Relaxed point defects in RuNi3Si4 (R3)

Each is one defect in a periodic cell, named by the atoms that it adds and removes. Nearby atoms may have rearranged, and its site needn't be the most stable one. Unless it was free, the lattice is the bulk crystal's, which may come from another functional.

One Ni vacancy (Ni26Ru9Si36), relaxed in r2SCAN:
71
Lattice="3.178 -5.5044 -7.904 3.178 5.5044 -7.904 6.356 0 7.904" pbc="T T T"
Ru 6.358 0.012 -14.674
Si 5.726 -1.461 -12.75
Si 7.903 0.22 -12.766
Si 5.488 1.364 -12.797
Ni 7.276 -1.255 -10.952
Ni 4.818 -0.163 -10.962
Ni 7.001 1.429 -10.962
Si 5.398 -2.394 -10.123
Si 8.914 0.373 -10.125
Si 4.756 2.022 -10.11
Si 6.335 -0.012 -9.18
Ni 4.789 -3.819 -8.271
Ni 6.982 -2.239 -8.333
Ni 4.096 0.584 -8.313
Ni 10.447 0.582 -8.299
Ni 7.98 1.653 -8.325
Ni 3.801 3.265 -8.308
Si 4.75 -1.658 -7.467
Si 8.578 -0.572 -7.485
Si 5.73 2.209 -7.485
Ru 6.35 -0.005 -6.777
Si 6.332 -3.649 -6.543
Si 3.178 1.831 -6.541
Si 9.52 1.84 -6.545
Ni 8.001 -2.003 -5.675
Ni 10.166 -0.405 -5.687
Ni 7.279 2.407 -5.679
Ni 4.811 3.503 -5.678
Ni 3.816 -0.456 -5.648
Si 5.712 -1.494 -4.845
Si 7.938 0.182 -4.846
Si 5.404 1.274 -4.847
Ru 6.355 -3.673 -4.168
Ru 3.179 1.826 -4.148
Ru 9.549 1.828 -4.149
Si 3.21 -1.932 -3.946
Si 9.545 -1.825 -3.91
Si 6.346 3.676 -3.914
Ni 7.272 -1.262 -3.048
Ni 4.815 -0.159 -3.033
Ni 6.981 1.421 -3.044
Si 7.934 -3.489 -2.202
Si 5.393 -2.397 -2.231
Si 2.55 0.376 -2.213
Si 8.912 0.372 -2.221
Si 4.759 2.024 -2.209
Si 8.585 3.1 -2.22
Ru 3.171 -1.825 -1.513
Ru 9.53 -1.835 -1.515
Ru 6.364 3.672 -1.515
Si 6.356 -0.003 -1.273
Ni 6.969 -2.251 -0.427
Ni 4.099 0.586 -0.404
Ni 7.997 1.66 -0.408
Si 4.757 -1.65 0.417
Si 8.602 -0.591 0.435
Si 2.227 -0.544 0.432
Si 5.72 2.204 0.422
Si 7.936 3.857 0.423
Si 8.911 -3.29 0.47
Ru 6.369 -0.008 1.125
Ni 8.003 -2.002 2.224
Ni 3.813 -0.419 2.228
Ni 7.281 2.413 2.225
Si 5.408 1.271 3.05
Si 5.734 -1.469 3.058
Si 7.934 0.18 3.073
Ni 7.272 -1.247 4.877
Ni 4.811 -0.174 4.855
Ni 6.974 1.424 4.867
Si 6.346 0.002 6.638

One Ru vacancy (Ni27Ru8Si36), relaxed in r2SCAN:
71
Lattice="3.178 -5.5044 -7.904 3.178 5.5044 -7.904 6.356 0 7.904" pbc="T T T"
Si 5.759 -1.435 -12.776
Si 7.897 0.201 -12.776
Si 5.412 1.234 -12.776
Ni 7.281 -1.254 -10.943
Ni 4.808 -0.174 -10.943
Ni 6.98 1.428 -10.943
Si 5.403 -2.391 -10.129
Si 8.903 0.371 -10.129
Si 4.761 2.021 -10.129
Si 6.356 0 -9.177
Ni 4.761 -3.883 -8.279
Ni 6.968 -2.253 -8.309
Ni 4.099 0.596 -8.309
Ni 10.516 0.56 -8.279
Ni 8.001 1.656 -8.309
Ni 3.791 3.323 -8.279
Si 4.751 -1.653 -7.482
Si 8.59 -0.563 -7.482
Si 5.727 2.216 -7.482
Ru 6.356 0 -6.778
Si 6.334 -3.69 -6.548
Si 9.562 1.825 -6.548
Si 3.172 1.864 -6.548
Ni 4.047 -3.179 -5.735
Ni 7.999 -1.998 -5.668
Ni 3.804 -0.424 -5.668
Ni 10.263 -0.41 -5.735
Ni 7.264 2.422 -5.668
Ni 4.758 3.589 -5.735
Si 5.724 -1.472 -4.85
Si 7.947 0.188 -4.85
Si 5.397 1.284 -4.85
Ru 6.358 -3.675 -4.155
Ru 3.172 1.836 -4.155
Ru 9.538 1.839 -4.155
Si 3.169 -1.841 -3.911
Si 9.544 -1.839 -3.911
Si 6.355 3.681 -3.911
Ni 7.276 -1.252 -3.046
Ni 4.811 -0.171 -3.046
Ni 6.98 1.423 -3.046
Si 7.933 -3.474 -2.225
Si 5.406 -2.404 -2.213
Si 2.559 0.371 -2.225
Si 8.913 0.379 -2.213
Si 4.749 2.025 -2.213
Si 8.576 3.103 -2.225
Ru 3.177 -1.838 -1.511
Ru 9.537 -1.834 -1.511
Ru 6.354 3.672 -1.511
Si 6.356 0 -1.275
Ni 6.98 -2.246 -0.411
Ni 4.098 0.583 -0.411
Ni 7.989 1.664 -0.411
Si 8.921 -3.391 0.38
Si 4.743 -1.646 0.42
Si 8.588 -0.574 0.42
Si 2.137 -0.526 0.38
Si 5.737 2.22 0.42
Si 8.01 3.917 0.38
Ru 6.356 0 1.13
Ni 8.005 -2.018 2.22
Ni 3.783 -0.419 2.22
Ni 7.279 2.437 2.22
Si 5.73 -1.449 3.065
Si 7.924 0.182 3.065
Si 5.414 1.267 3.065
Ni 7.26 -1.24 4.888
Ni 4.83 -0.163 4.888
Ni 6.978 1.403 4.888
Si 6.356 0 6.822

One Si vacancy (Ni27Ru9Si35), relaxed in r2SCAN:
71
Lattice="3.178 -5.5044 -7.904 3.178 5.5044 -7.904 6.356 0 7.904" pbc="T T T"
Ru 6.356 0 -14.688
Si 5.741 -1.45 -12.746
Si 7.919 0.193 -12.746
Si 5.408 1.257 -12.746
Ni 7.315 -1.271 -11.014
Ni 4.776 -0.195 -11.014
Ni 6.977 1.466 -11.014
Si 5.457 -2.288 -10.081
Si 8.787 0.365 -10.081
Si 4.824 1.923 -10.081
Ni 4.813 -3.845 -8.309
Ni 7.006 -2.301 -8.255
Ni 4.038 0.588 -8.255
Ni 10.457 0.586 -8.309
Ni 8.024 1.713 -8.255
Ni 3.798 3.258 -8.309
Si 4.83 -1.589 -7.568
Si 8.495 -0.527 -7.568
Si 5.743 2.116 -7.568
Ru 6.356 0 -6.709
Si 6.351 -3.687 -6.541
Si 3.166 1.848 -6.541
Si 9.552 1.839 -6.541
Ni 4.111 -3.081 -5.711
Ni 8.009 -2.004 -5.689
Ni 3.794 -0.429 -5.689
Ni 10.146 -0.404 -5.711
Ni 7.265 2.433 -5.689
Ni 4.81 3.484 -5.711
Si 5.733 -1.457 -4.853
Si 7.929 0.189 -4.853
Si 5.406 1.268 -4.853
Ru 6.358 -3.667 -4.156
Ru 3.18 1.832 -4.156
Ru 9.531 1.835 -4.156
Si 3.186 -1.844 -3.915
Si 9.537 -1.823 -3.915
Si 6.344 3.667 -3.915
Ni 7.263 -1.253 -3.032
Ni 4.818 -0.159 -3.032
Ni 6.988 1.412 -3.032
Si 7.925 -3.481 -2.217
Si 5.393 -2.428 -2.216
Si 2.557 0.382 -2.217
Si 8.94 0.38 -2.216
Si 4.735 2.048 -2.216
Si 8.586 3.1 -2.217
Ru 3.18 -1.84 -1.522
Ru 9.538 -1.83 -1.522
Ru 6.35 3.67 -1.522
Si 6.356 0 -1.267
Ni 6.996 -2.236 -0.416
Ni 4.099 0.563 -0.416
Ni 7.972 1.673 -0.416
Si 8.934 -3.281 0.415
Si 4.748 -1.628 0.424
Si 2.226 -0.592 0.415
Si 8.57 -0.578 0.424
Si 5.75 2.207 0.424
Si 7.909 3.873 0.415
Ru 6.356 0 1.134
Ni 7.989 -2.008 2.232
Ni 3.8 -0.41 2.232
Ni 7.279 2.418 2.232
Si 5.728 -1.46 3.069
Si 7.935 0.186 3.069
Si 5.406 1.274 3.069
Ni 7.278 -1.269 4.876
Ni 4.796 -0.164 4.876
Ni 6.994 1.433 4.876
Si 6.356 0 6.629
